Relaxed structures: amorphous SiO2/HfO2 with an oxide layer of 75% Zr and 25% Cs

Each slab has the added oxide between SiO2 below and HfO2 above. Learned potentials melted, quenched and relaxed it. DFT then relaxed only its middle, for up to 12 steps.

A slab (Cs2Hf24O109Si24Zr6), relaxed in r2SCAN:
165
Lattice="10.5 0 0 0 10.5 0 0 0 30" pbc="T T F"
O 4.412 6.795 5.45
O 7.144 5.593 5.551
O 6.762 8.245 5.589
O 9.366 8.758 5.598
O 7.743 0.365 5.783
O 1.712 7.989 5.78
O 9.973 4.476 6.032
O 1.966 5.513 5.986
Si 6.051 6.814 5.965
Si 2.872 6.86 6.17
Si 7.913 9.271 6.178
O 7.751 3.126 6.328
Si 8.308 4.665 6.354
Si 0.274 8.526 6.418
O 5.55 1.588 6.459
Si 7.18 1.645 6.659
Si 0.908 4.649 6.891
O 0.64 10.018 6.909
O 3.124 0.401 7.01
O 1.903 3.441 7.414
Si 4.538 0.977 7.577
O 5.881 6.712 7.576
O 10.245 7.582 7.617
O 3.268 7.054 7.748
O 8.402 5.485 7.752
O 7.734 9.245 7.827
Si 1.796 0.036 7.88
O 4.245 4.676 7.952
O 7.498 1.3 8.236
O 0.429 5.288 8.324
Si 4.544 6.226 8.334
Si 3.195 3.532 8.426
Si 9.655 6.299 8.402
O 5.365 10.351 8.427
O 4.045 2.17 8.535
O 1.057 1.199 8.774
Si 6.973 10.341 8.786
O 2.264 9.379 8.925
O 2.676 3.972 9.86
O 4.803 6.412 9.937
O 9.435 6.563 9.977
Si 0.459 1.175 10.275
O 7.062 10.261 10.355
O 9.477 0.586 10.527
Si 2.34 9.412 10.571
O 0.458 2.704 10.773
O 1.41 0.173 11.116
Si 1.642 3.782 11.057
O 1.837 8.062 11.248
O 3.797 9.83 11.172
O 0.986 5.242 11.324
Si 8.13 0.373 11.398
Si 9.954 5.862 11.355
Si 5.579 6.27 11.37
O 6.317 4.835 11.531
O 6.59 7.546 11.57
O 9.055 4.569 11.68
O 7.729 1.768 12.097
O 2.517 3.132 12.215
Zr 7.594 3.716 12.546
O 8.181 9.647 12.472
O 10.054 6.918 12.557
O 4.574 6.296 12.652
Si 6.904 8.628 12.757
Si 4.091 10.048 12.762
O 5.633 9.617 12.987
Zr 1.457 7.25 13.075
O 3.976 1.138 13.199
Si 3.287 2.595 13.515
O 3.03 9.078 13.593
O 2.398 5.649 13.749
O 4.37 3.819 13.847
Si 3.986 5.443 13.932
Cs 0.211 0.257 13.992
O 7.264 7.84 14.109
O 8.156 3.972 14.433
O 2.168 2.405 14.641
O 1.017 7.787 14.981
O 4.474 6.165 15.304
Zr 3.092 8.582 15.703
O 5.04 8.798 15.738
Zr 6.337 7.342 15.772
Si 8.177 4.736 15.886
O 8.976 6.133 16.018
O 6.59 5.187 16.063
O 0.751 4.701 16.16
Hf 1.649 3.037 16.445
O 2.376 10.223 16.384
O 0.291 1.499 16.575
O 3.577 3.483 16.689
Hf 0.428 6.559 16.716
Cs 7.579 0.554 16.85
O 2.396 7.244 17.013
O 8.457 3.74 17.133
Zr 5.036 4.499 17.328
O 7.133 8.036 17.438
Hf 1.22 0.334 17.866
O 9.936 7.641 18.281
O 5.969 2.954 18.352
O 2.049 2.041 18.457
O 1.22 5.699 18.608
O 4.025 5.621 18.677
O 4.295 8.602 18.675
O 6.576 5.499 18.78
O 1.637 9.072 18.907
O 9.973 0.222 19.026
Hf 7.894 3.861 19.049
Hf 2.727 7.295 19.043
Hf 8.017 7.28 19.027
O 9.896 3.318 19.622
O 7.833 1.883 19.772
O 8.892 5.56 19.782
O 4.059 0.646 20.175
Zr 5.744 1.968 20.249
Hf 0.302 5.23 20.235
O 8.624 8.695 20.23
Hf 0.04 8.909 20.15
Hf 2.677 2.098 20.349
Hf 9.686 1.603 20.445
O 4.148 3.404 20.366
Hf 5.186 5.565 20.36
Hf 5.058 9.012 20.395
O 6.419 7.32 20.669
O 1.088 7.176 20.76
O 3.88 7.198 20.768
O 6.401 0.067 20.869
O 1.121 0.491 20.869
O 1.468 3.694 20.924
O 6.605 3.878 20.874
O 5.233 1.989 22.5
O 10.487 1.988 22.476
O 5.232 5.489 22.499
O 10.485 5.487 22.476
O 5.232 8.988 22.5
O 10.485 8.987 22.476
O 2.515 1.981 22.685
O 7.76 1.991 22.683
O 2.514 5.483 22.683
O 7.759 5.488 22.684
O 2.515 8.984 22.685
O 7.757 8.989 22.686
Hf 1.4 0.233 22.964
Hf 6.645 0.239 22.981
Hf 1.4 3.732 22.961
Hf 6.645 3.738 22.982
Hf 1.399 7.234 22.961
Hf 6.645 7.237 22.981
Hf 3.98 1.982 24.083
Hf 9.237 1.988 24.064
Hf 3.979 5.483 24.081
Hf 9.237 5.486 24.063
Hf 3.98 8.982 24.083
Hf 9.236 8.987 24.064
O 0.028 0.237 24.431
O 0.03 3.734 24.432
O 0.029 7.238 24.43
O 2.832 0.232 24.504
O 5.275 0.236 24.456
O 8.089 0.24 24.498
O 2.832 3.733 24.499
O 5.276 3.736 24.457
O 8.091 3.739 24.5
O 2.832 7.232 24.499
O 5.276 7.234 24.456
O 8.09 7.237 24.498

A slab (Cs2Hf24O109Si24Zr6), relaxed in r2SCAN:
165
Lattice="10.5 0 0 0 10.5 0 0 0 30" pbc="T T F"
O 4.008 6.889 5.498
O 0.987 2.714 5.636
O 1.86 5.415 5.624
O 1.375 8.033 5.681
O 0.278 0.039 5.828
O 5.607 4.732 5.868
O 6.736 7.254 5.882
O 9.162 8.438 6.036
Si 2.464 6.873 6.094
O 5.872 1.86 6.219
Si 5.41 6.345 6.192
Si 0.933 4.253 6.257
Si 0.179 8.973 6.335
O 9.908 4.815 6.363
Si 1.073 1.298 6.487
O 6.916 9.828 6.481
O 2.594 0.757 6.708
Si 6.163 3.413 6.685
O 7.766 3.491 6.704
Si 7.649 8.38 6.673
Si 6.219 0.589 7.216
Si 8.824 4.387 7.503
O 2.664 7.051 7.714
O 1.383 4.031 7.787
O 5.21 6.527 7.79
O 4.829 0.07 7.912
O 0.377 8.959 7.933
O 0.527 1.597 8.017
Si 3.307 0.58 8.163
O 5.564 3.476 8.186
O 8.032 5.595 8.183
O 7.292 1.156 8.328
O 7.77 8.082 8.284
Si 3.836 6.4 8.641
O 9.531 3.603 8.743
O 3.392 2.081 8.786
Si 0.557 3.048 8.765
O 3.46 4.846 8.764
Si 4.21 3.451 9.049
O 2.446 10.055 9.126
Si 7.824 6.803 9.243
Si 1.054 9.333 9.366
Si 7.27 1.022 9.965
O 3.982 7.069 10.078
O 1.147 3.005 10.245
O 9.138 6.842 10.177
O 6.587 6.806 10.266
O 1.003 7.972 10.283
O 0.428 10.45 10.34
O 6.442 10.189 10.369
O 4.36 3.397 10.648
O 8.696 0.847 10.661
O 6.618 2.295 10.742
Si 5.222 7.086 11.132
Si 10.191 7.563 11.141
Si 9.8 0.011 11.471
Si 5.249 2.451 11.618
Si 1.502 3.147 11.793
O 5.133 8.553 11.819
O 9.528 8.913 11.817
Si 5.755 10.037 11.845
O 4.759 0.87 11.909
O 1.944 4.698 12.191
O 5.204 5.978 12.269
O 10.468 6.451 12.305
O 2.281 2.026 12.527
O 10.408 3.491 12.543
O 10.192 0.88 12.788
Si 0.584 5.136 13.008
O 5.043 3.088 13.058
O 6.771 10.139 13.08
Si 9.687 2.231 13.578
Cs 7.766 7.046 13.742
O 8.117 2.108 13.773
O 3.225 10.112 13.849
Zr 4.241 5.145 13.879
Zr 3.661 1.53 14.094
O 3.238 6.828 14.296
O 3.097 3.63 14.613
O 0.5 5.123 14.557
Zr 7.205 0.529 14.865
Zr 2.452 8.617 14.865
O 10.338 2.647 15
O 0.488 8.982 15.053
O 5.424 1.402 15.268
O 5.445 4.843 15.354
O 7.887 9.221 15.554
O 2.468 1.6 15.831
Hf 1.514 3.65 15.797
O 8.81 0.903 16.182
O 3.271 9.236 16.529
Hf 9.715 9.477 16.533
O 1.896 5.286 16.754
Zr 5.301 3.383 16.858
Zr 9.141 2.681 16.979
O 7.251 3.254 16.999
Cs 6.19 7.044 17.144
Hf 2.628 0.372 17.438
O 0.643 0.043 17.61
O 0.699 2.968 17.571
O 0.274 7.929 17.563
O 4.345 1.817 17.953
Hf 0.813 6.141 18.125
O 4.656 4.677 18.171
O 9.56 5.169 18.26
O 8.901 9.294 18.555
O 9.23 1.902 18.751
O 5.803 9.03 19.024
O 2.404 9.087 19.122
O 2.299 1.062 19.35
O 2.227 6.257 19.429
Hf 0.38 9.109 19.432
Hf 0.741 2.289 19.517
Hf 3.942 2.039 19.981
O 2.415 3.506 19.954
O 7.447 3.984 20.008
Hf 3.777 5.224 19.974
O 7.538 7.031 19.997
Hf 7.527 9.058 19.961
Hf 8.695 5.496 20.071
Hf 4.106 8.886 20.054
O 10.334 7.331 20.342
O 7.278 0.479 20.415
Hf 8.138 2.203 20.364
O 0.002 0.324 20.5
O 4.695 7.033 20.538
O 4.63 0.241 20.622
O 4.964 3.63 20.62
O 10.071 3.579 20.591
O 3.708 1.951 22.188
O 8.959 1.954 22.177
O 3.708 5.45 22.188
O 8.962 5.456 22.174
O 3.705 8.958 22.189
O 8.958 8.965 22.174
O 0.99 1.955 22.38
O 6.237 1.952 22.382
O 0.991 5.452 22.376
O 6.237 5.455 22.375
O 0.988 8.957 22.381
O 6.234 8.955 22.375
Hf 5.12 0.204 22.672
Hf 10.374 0.207 22.662
Hf 5.123 3.703 22.669
Hf 10.376 3.703 22.659
Hf 5.122 7.204 22.669
Hf 10.378 7.204 22.657
Hf 2.46 1.952 23.774
Hf 7.714 1.953 23.765
Hf 2.459 5.45 23.772
Hf 7.713 5.455 23.759
Hf 2.458 8.954 23.775
Hf 7.711 8.955 23.761
O 3.756 0.203 24.15
O 9.008 0.207 24.137
O 3.756 3.699 24.144
O 9.007 3.705 24.13
O 3.757 7.202 24.145
O 9.009 7.207 24.127
O 1.312 0.205 24.195
O 6.566 0.202 24.194
O 1.312 3.704 24.195
O 6.567 3.707 24.19
O 1.315 7.201 24.19
O 6.568 7.206 24.188

A slab (Cs2Hf24O109Si24Zr6), relaxed in r2SCAN:
165
Lattice="10.5 0 0 0 10.5 0 0 0 30" pbc="T T F"
O 7.545 0.778 5.447
O 10.329 0.141 5.563
O 1.851 8.677 5.675
O 4.796 1.503 5.791
O 2.276 0.732 5.941
O 2.401 5.958 5.892
O 6.737 3.185 5.959
Si 8.825 0.057 6.175
Si 6.364 1.635 6.204
O 4.416 7.71 6.176
O 8.548 8.969 6.17
Si 2.773 7.508 6.328
Si 1.202 10.078 6.268
O 6.147 5.694 6.37
O 2.776 3.269 6.451
Si 3.366 1.736 6.558
O 0.393 4.509 6.907
Si 2.027 4.667 6.86
Si 6.69 4.343 7.071
O 9.346 6.672 7.111
Si 5.548 6.995 7.132
Si 8.456 7.984 7.436
O 8.212 4.478 7.614
O 6.854 7.806 7.644
O 8.913 0.657 7.707
Si 9.656 5.201 7.722
O 6.475 1.238 7.786
O 2.497 7.604 7.927
O 0.888 9.844 7.859
O 3.584 1.217 8.073
O 5.593 3.934 8.213
O 2.55 5.073 8.348
O 4.798 6.534 8.492
O 9.142 8.653 8.74
Si 7.773 1.135 8.769
Si 3.217 6.475 8.838
Si 0.05 9.358 9.161
O 8.324 2.559 9.308
O 10.115 5.268 9.27
Si 3.734 1.182 9.643
Si 5.4 3.609 9.831
O 7.498 0.135 10.007
O 5.066 2.042 9.959
O 2.202 1.595 10.143
O 0.984 8.427 10.065
O 10.038 0.007 10.269
O 2.892 6.734 10.386
O 4.111 4.302 10.552
Si 8.191 3.157 10.822
O 6.723 3.904 10.755
Si 0.103 4.942 10.773
O 3.819 0.096 10.912
O 1.431 4.031 10.879
Si 1.626 7.428 11.144
Si 8.672 0.281 11.18
O 9.275 4.229 11.37
O 0.467 6.338 11.53
Si 2.606 1.02 11.642
Si 2.892 3.927 11.602
O 8.42 1.832 11.701
O 3.115 2.439 12.294
O 2.255 8.148 12.427
O 8.493 9.925 12.503
O 1.764 0.194 12.69
Cs 6.37 7.563 12.731
O 2.915 4.958 12.828
Si 1.732 9.241 13.516
O 0.194 8.979 13.856
O 9.686 1.765 14.153
O 0.746 4.024 14.2
Si 2.245 4.791 14.326
Zr 9.339 10.329 14.442
O 8.569 7.051 14.633
Cs 5.065 1.236 14.848
O 1.711 6.248 14.753
O 2.595 9.385 14.846
Si 10.11 3.08 14.969
O 8.899 4.202 14.992
Zr 10.22 6.097 15.13
O 3.217 3.893 15.204
O 7.764 9.701 15.468
O 5.965 3.911 16.215
O 10.454 0.142 16.296
O 10.316 7.914 16.448
Zr 8.182 7.959 16.396
O 0.031 2.768 16.481
Zr 1.756 9.816 16.712
Zr 7.758 4.409 16.775
O 3.151 0.647 16.945
O 6.951 6.455 16.894
Zr 4.082 4.255 17.026
O 9.773 5.598 16.98
O 3.448 6.066 17.026
O 8.086 2.512 17.728
Hf 10.026 1.524 17.968
O 2.549 3.339 18.216
O 1.799 8.338 18.206
Hf 0.066 7.042 18.336
O 5.08 2.647 18.528
O 8.501 7.829 18.491
O 8.534 0.186 18.636
O 1.286 0.466 18.646
O 5.145 0.162 18.738
O 8.074 5.022 18.716
O 5.104 7.853 18.693
Hf 3.369 1.456 18.846
O 5.068 5.271 18.774
O 1.491 5.765 18.874
Hf 3.384 6.718 18.941
Hf 6.781 1.376 18.985
Hf 6.742 6.636 19.071
O 10.324 2.886 19.524
Hf 1.627 4.109 20.061
O 10.417 8.144 20.056
Hf 5.055 9.247 20.201
Hf 8.639 9.309 20.195
Hf 1.503 9.483 20.19
O 6.922 2.828 20.345
Hf 5.056 3.921 20.284
Hf 8.705 3.987 20.26
O 3.215 8.209 20.374
O 6.882 8.162 20.435
O 3.262 0.193 20.548
O 3.284 2.829 20.508
O 3.332 5.381 20.61
O 10.264 0.058 20.748
O 6.863 0.155 20.655
O 10.268 5.201 20.694
O 6.73 5.395 20.74
O 1.548 4.214 22.329
O 5.049 4.213 22.326
O 8.552 4.215 22.324
O 1.541 9.465 22.322
O 5.05 9.464 22.322
O 8.56 9.465 22.322
O 1.548 1.492 22.516
O 5.05 1.489 22.517
O 8.551 1.492 22.513
O 1.547 6.74 22.518
O 5.048 6.739 22.518
O 8.549 6.741 22.513
Hf 3.296 0.378 22.805
Hf 6.802 0.376 22.803
Hf 10.299 0.373 22.807
Hf 3.296 5.624 22.811
Hf 6.799 5.625 22.808
Hf 10.297 5.623 22.809
Hf 1.548 2.958 23.911
Hf 5.05 2.961 23.908
Hf 8.551 2.959 23.907
Hf 1.546 8.212 23.906
Hf 5.049 8.211 23.905
Hf 8.551 8.211 23.904
O 3.299 1.812 24.332
O 6.8 1.812 24.331
O 10.299 1.808 24.334
O 3.299 4.254 24.284
O 6.801 4.253 24.279
O 10.295 4.251 24.283
O 3.297 7.065 24.333
O 6.799 7.063 24.332
O 10.296 7.059 24.334
O 3.295 9.504 24.273
O 6.801 9.504 24.273
O 10.3 9.503 24.284

A slab (Cs2Hf24O109Si24Zr6), relaxed in r2SCAN:
165
Lattice="10.5 0 0 0 10.5 0 0 0 30" pbc="T T F"
O 3.939 5.173 5.52
O 6.318 6.711 5.497
O 8.316 8.392 5.676
O 9.181 1.003 5.817
O 1.421 1.264 5.751
O 1.202 4.577 5.816
O 3.978 0.631 5.952
O 8.992 4.563 6.014
O 10.44 6.802 6.023
O 5.67 9.144 5.984
O 0.269 9.429 5.952
O 6.534 1.057 6.176
Si 5.37 5.598 6.189
Si 0.126 0.5 6.335
O 6.305 4.277 6.345
Si 6.825 8.054 6.258
Si 2.709 4.539 6.408
Si 9.786 8.22 6.382
Si 10.389 5.257 6.496
Si 5.329 0.082 6.626
Si 2.78 1.459 6.62
O 3.137 3.019 6.705
Si 7.97 1.132 6.899
Si 7.769 4.099 7.004
O 8.038 2.604 7.534
O 4.993 6.322 7.59
O 2.613 5.385 7.792
O 0.086 0.824 7.947
O 7.034 8.044 7.887
O 9.595 8.329 7.998
O 8.042 10.459 8.011
O 2.591 0.856 8.121
O 10.423 5.112 8.131
O 5.168 0.045 8.249
O 7.86 4.992 8.353
Si 3.793 6.082 8.633
Si 8.206 8.943 8.576
Si 1.27 0.757 9.048
Si 9.235 4.966 9.223
O 3.315 7.442 9.353
O 4.491 5.123 9.74
Si 5.075 0.314 9.839
O 1.177 9.853 9.856
O 9.355 3.541 9.978
O 1.364 1.95 10.123
O 8.173 9.153 10.187
O 6.574 0.673 10.294
O 4.276 1.653 10.361
O 9.133 6.143 10.357
O 4.537 9.448 10.578
Si 7.984 0.151 10.842
O 9.192 1.177 10.772
Si 3.709 8.062 10.81
Si 5.184 5.417 11.181
O 6.765 5.667 11.335
Si 1.137 9.455 11.441
Si 9.151 2.864 11.482
O 4.478 6.854 11.63
O 2.347 8.364 11.642
Si 1.414 1.845 11.741
Si 4.314 2.465 11.795
Si 8.343 5.745 11.759
O 4.827 4.014 11.934
O 10.25 8.904 11.999
O 7.658 2.472 12.153
O 1.524 0.315 12.252
O 0.102 2.583 12.314
O 2.762 2.584 12.283
O 9.007 4.397 12.268
O 7.596 10.431 12.516
O 5.271 1.555 12.751
Cs 1.428 5.532 12.858
O 8.587 6.798 12.991
Si 6.868 1.418 13.053
Zr 8.802 8.794 13.445
O 7.099 1.556 14.616
O 7.325 8.188 14.776
O 6.85 4.875 14.889
O 10.066 8.952 14.854
O 9.839 4.932 15.139
Zr 8.242 6.184 15.29
Cs 10.418 1.667 15.407
O 1.748 6.815 15.722
Zr 6.505 3.16 15.779
O 1.919 3.663 16.264
O 1.894 10.069 16.291
O 4.697 3.187 16.423
Zr 0.838 8.426 16.409
Hf 0.773 5.246 16.496
Zr 6.402 8.755 16.586
O 4.767 9.853 16.576
O 9.844 6.869 16.766
O 7.972 3.217 17.062
O 7.364 6.838 17.056
O 7.865 9.908 17.133
Zr 3.188 3.301 17.776
Hf 3.164 10.347 17.779
O 1.937 1.59 17.987
O 2.171 5.39 18.224
O 2.433 8.318 18.22
O 10.173 4.844 18.341
O 4.402 1.471 18.449
O 5.227 8.086 18.379
O 10.319 8.728 18.361
O 4.669 4.971 18.548
Hf 8.903 6.757 18.566
O 9.702 1.497 18.666
Hf 8.743 3.368 18.881
Hf 3.644 6.735 18.87
Hf 8.804 10.145 18.887
O 7.788 5.261 19.363
O 7.938 8.238 19.507
O 7.015 2.897 19.724
O 7.067 0.06 19.764
Hf 0.988 1.559 19.823
O 2.085 3.3 19.836
O 2.095 10.316 19.797
Hf 5.572 1.453 20.023
Hf 5.952 4.747 20.047
Hf 1.028 5.021 20.009
Hf 1.095 8.565 20.013
Hf 6.076 8.659 20.096
O 10.175 6.743 20.317
O 2.276 6.786 20.359
O 10.102 3.33 20.507
O 5.061 6.72 20.505
O 10.126 10.142 20.531
O 4.728 3.231 20.62
O 4.737 10.121 20.558
O 0.791 1.464 22.168
O 6.042 1.465 22.17
O 0.792 4.974 22.166
O 6.042 4.97 22.17
O 0.793 8.472 22.167
O 6.042 8.471 22.17
O 3.514 1.475 22.364
O 8.764 1.476 22.364
O 3.515 4.974 22.365
O 8.763 4.974 22.362
O 3.514 8.473 22.363
O 8.766 8.473 22.363
Hf 4.629 3.224 22.657
Hf 9.877 3.226 22.653
Hf 4.629 6.725 22.654
Hf 9.88 6.724 22.651
Hf 4.63 10.224 22.653
Hf 9.88 10.224 22.651
Hf 2.044 1.471 23.753
Hf 7.294 1.471 23.754
Hf 2.043 4.973 23.752
Hf 7.294 4.973 23.755
Hf 2.044 8.472 23.752
Hf 7.296 8.472 23.754
O 0.751 3.225 24.122
O 6.001 3.223 24.128
O 0.75 6.725 24.124
O 6.001 6.727 24.126
O 0.75 10.224 24.124
O 6.002 10.224 24.126
O 3.191 3.223 24.18
O 8.442 3.225 24.18
O 3.191 6.723 24.178
O 8.443 6.722 24.178
O 3.191 10.223 24.177
O 8.442 10.223 24.177

A slab (Cs2Hf24O109Si24Zr6), relaxed in r2SCAN:
165
Lattice="10.5 0 0 0 10.5 0 0 0 30" pbc="T T F"
O 1.486 5.811 5.393
O 2.027 2.975 5.649
O 1.448 0.438 5.686
O 0.643 8.482 5.749
O 9.312 0.175 6.067
O 3.98 1.221 6.064
O 10.128 4.132 6.145
Si 1.259 4.335 6.106
O 6.756 0.891 6.229
Si 1.515 7.2 6.302
O 5.111 9.277 6.31
Si 0.287 9.986 6.308
Si 2.407 1.551 6.382
O 3.102 7.544 6.515
Si 5.26 0.381 6.635
Si 8.188 0.898 7.041
Si 4.492 8.036 7.193
O 7.865 5.227 7.322
O 8.543 2.497 7.368
Si 9.067 4.085 7.401
O 5.612 6.841 7.389
O 1.867 4.511 7.609
O 0.76 6.857 7.708
O 0.387 9.993 7.932
O 2.063 1.444 8.012
O 5.217 0.581 8.235
Si 6.961 6.324 8.188
O 8.077 10.421 8.387
Si 0.943 5.465 8.529
O 7.754 7.709 8.62
O 10.018 4.666 8.652
O 4.125 8.691 8.65
Si 0.948 0.635 8.933
Si 7.757 9.155 9.328
Si 4.861 9.972 9.343
O 6.744 5.413 9.519
O 10.417 1.768 9.612
O 1.483 5.593 10.015
O 6.288 9.44 9.959
O 1.541 10.35 10.202
O 8.917 9.018 10.437
O 4.051 0.163 10.507
O 8.203 3.127 10.475
Si 7.174 4.394 10.733
Si 9.529 2.221 10.949
O 5.691 3.832 11.155
Si 2.666 0.237 11.306
Si 1.849 5.685 11.58
O 9.229 0.788 11.669
O 3.13 4.677 11.763
O 2.158 7.247 11.817
O 7.72 5.378 11.914
Si 9.282 9.686 11.861
O 2.429 1.631 12.038
O 10.18 3.066 12.169
Si 4.577 4.182 12.274
O 5.745 8.261 12.441
O 0.083 8.912 12.449
O 2.653 9.643 12.501
O 5.755 0.524 12.573
O 0.633 5.37 12.615
Si 1.624 8.431 12.788
O 8.016 9.359 12.838
Zr 6.598 6.587 13.03
Si 6.419 9.619 12.997
O 4.564 2.882 13.248
O 5.099 5.398 13.233
Si 0.158 4.015 13.425
Si 5.352 1.534 13.818
Zr 2.309 1.659 14.062
O 1.52 3.459 14.099
O 0.864 0.412 14.328
O 1.816 7.93 14.303
O 6.73 1.791 14.599
O 9.592 4.257 14.649
O 6.219 9.659 14.643
O 4.124 1.013 14.746
O 6.946 7.191 14.882
Cs 9.695 7.195 15.6
Si 6.091 8.354 15.634
O 4.608 7.795 15.822
O 8.976 9.935 15.756
Cs 4.606 4.227 16.07
Zr 2.648 7.746 16.11
Hf 0.209 0.344 16.159
Zr 7.489 0.661 16.161
O 9.27 1.837 16.314
O 1.625 1.857 16.553
Zr 8.928 3.777 16.611
O 1.987 5.989 16.627
O 1.459 9.239 16.747
O 7.622 5.307 16.811
O 6.667 9.087 16.948
O 6.971 2.488 17.067
O 0.089 4.259 17.971
O 0.272 0.36 18.382
O 3.026 7.706 18.399
Hf 1.662 2.046 18.509
Hf 1.536 5.608 18.533
O 8.089 0.408 18.571
O 2.744 3.843 18.576
O 0.474 7.402 18.61
O 2.857 0.426 18.665
O 5.663 0.455 18.661
Hf 7.142 5.69 18.687
O 8.245 7.505 18.653
O 8.245 3.81 18.751
Zr 1.539 9.211 18.866
Hf 6.807 2.205 19.035
O 5.728 7.135 18.998
Hf 6.814 9.13 19.008
O 5.664 4.275 19.052
O 0.166 2.248 19.993
Hf 4.244 0.449 20.132
Hf 9.472 0.456 20.057
Hf 9.587 7.413 20.129
Hf 4.107 7.557 20.095
Hf 4.044 3.805 20.155
Hf 9.614 3.947 20.172
O 0.267 5.587 20.291
O 0.106 9.233 20.348
O 5.313 2.191 20.433
O 3.128 5.714 20.439
O 5.336 9.191 20.404
O 8.155 2.117 20.63
O 2.826 2.159 20.569
O 8.153 5.684 20.558
O 2.824 9.155 20.59
O 8.115 9.221 20.602
O 9.283 0.436 22.244
O 9.285 3.933 22.247
O 9.287 7.43 22.248
O 4.036 0.426 22.256
O 4.04 3.929 22.253
O 4.04 7.421 22.259
O 1.509 0.421 22.44
O 6.755 0.436 22.448
O 1.51 3.921 22.442
O 1.513 7.42 22.447
O 6.758 3.938 22.452
O 6.758 7.433 22.451
Hf 2.626 2.173 22.733
Hf 7.871 2.186 22.732
Hf 2.628 5.669 22.737
Hf 7.873 5.685 22.736
Hf 2.626 9.172 22.738
Hf 7.87 9.185 22.731
Hf 0.036 0.424 23.828
Hf 5.287 0.431 23.841
Hf 0.037 3.922 23.831
Hf 5.287 3.931 23.843
Hf 0.038 7.422 23.832
Hf 5.289 7.429 23.846
O 3.993 2.181 24.21
O 9.243 2.181 24.204
O 3.99 5.673 24.218
O 9.241 5.68 24.21
O 3.99 9.178 24.217
O 9.24 9.185 24.202
O 1.185 2.17 24.254
O 6.436 2.183 24.263
O 1.182 5.669 24.255
O 6.435 5.685 24.269
O 1.181 9.171 24.255
O 6.433 9.183 24.26
